Relaxed crystal structures

Mg2ScSbO6 (R3), relaxed in r2SCAN:
{"group": "R3", "cell": {"a": 5.205, "c": 14.033}, "sites": [["Mg", "3a", 0, 0, 0], ["Mg", "3a", 0, 0, 0.4952], ["Sc", "3a", 0, 0, 0.2098], ["Sb", "3a", 0, 0, 0.7025], ["O", "9b", 0.0339, 0.3464, 0.7706], ["O", "9b", 0.041, 0.6709, 0.275]]}

YSc3O6 (Ibca), relaxed in r2SCAN:
{"group": "Ibca", "cell": {"a": 10.04, "b": 10.003, "c": 10.066}, "sites": [["Sc", "8d", 0.25, 0.0338, 0], ["Y", "8e", 0, 0.25, 0.0329], ["Sc", "8b", 0.25, 0.25, 0.25], ["Sc", "8c", 0.4606, 0, 0.25], ["O", "16f", 0.1145, 0.1499, 0.8749], ["O", "16f", 0.1191, 0.1038, 0.1546], ["O", "16f", 0.1617, 0.1165, 0.6123]]}
